Relaxed surfaces of Ti5Te4 (I4/m)

Miller indices refer to the conventional cell with roughly a = 10.1 Å, c = 3.7 Å. A slab's termination, or an adsorbate's site, needn't be the most stable one. Unless it was free, the lattice is the bulk crystal's, which may come from another functional.

A (110) slab with Te4Ti3 beyond the crystal's formula (16 Te and 18 Ti atoms), relaxed in PBEsol:
34
Lattice="7.3135 0 0 1.8284 7.128 0 0 0 26.6395" pbc="T T F"
Te 1.858 5.64 7.443
Te 5.46 5.61 7.437
Ti 5.486 0.375 7.956
Te 7.346 2.321 8.131
Te 3.606 2.275 8.163
Ti 3.661 4.782 9.28
Ti 7.307 4.763 9.335
Ti 0.182 0.005 9.813
Ti 5.307 7.108 9.807
Ti 5.514 2.235 10.195
Ti 1.804 2.264 10.219
Te 1.84 4.723 11.366
Te 5.474 4.701 11.363
Ti 7.306 6.674 11.912
Ti 3.664 6.682 11.989
Te 3.66 1.607 12.155
Te 7.311 1.587 12.2
Te 7.316 5.541 14.44
Te 3.654 5.522 14.485
Ti 3.65 0.446 14.651
Ti 7.321 0.454 14.727
Te 1.84 2.427 15.277
Te 5.474 2.405 15.274
Ti 1.8 4.893 16.444
Ti 5.51 4.864 16.421
Ti 2.007 0.02 16.833
Ti 7.132 7.123 16.826
Ti 7.32 2.365 17.305
Ti 3.652 2.346 17.36
Te 7.281 4.807 18.509
Te 3.708 4.853 18.477
Ti 1.828 6.753 18.684
Te 1.854 1.518 19.202
Te 5.455 1.488 19.196

A (110) slab (8 Te and 10 Ti atoms), relaxed in PBEsol:
18
Lattice="3.6568 0 0 1.8284 7.128 0 0 0 26.6395" pbc="T T F"
Te 1.828 5.51 7.345
Ti 1.828 0.355 7.865
Te 3.657 2.36 8.096
Ti 3.657 4.786 9.312
Ti 1.828 7.08 9.795
Ti 1.828 2.223 10.168
Te 1.828 4.677 11.366
Ti 3.657 6.652 11.956
Te 3.657 1.58 12.154
Te 3.657 5.548 14.485
Ti 3.657 0.476 14.683
Te 1.828 2.451 15.273
Ti 1.828 4.905 16.471
Ti 1.828 0.048 16.844
Ti 3.657 2.342 17.328
Te 3.657 4.768 18.544
Ti 1.828 6.773 18.774
Te 1.828 1.618 19.295

A (110) slab with Te4Ti3 beyond the crystal's formula (8 Te and 8 Ti atoms), relaxed in PBEsol:
16
Lattice="3.6568 0 0 1.8284 7.128 0 0 0 26.6395" pbc="T T F"
Te 1.828 5.89 7.44
Te 3.657 2.361 8.229
Ti 3.657 4.91 9.189
Ti 3.657 0.127 9.81
Ti 1.828 2.333 10.272
Te 1.828 4.842 11.283
Ti 3.657 6.78 12.008
Te 3.657 1.696 12.234
Te 3.657 5.432 14.405
Ti 3.657 0.348 14.631
Te 1.828 2.286 15.356
Ti 1.828 4.795 16.368
Ti 3.657 7.001 16.829
Ti 3.657 2.218 17.451
Te 3.657 4.767 18.41
Te 1.828 1.238 19.199
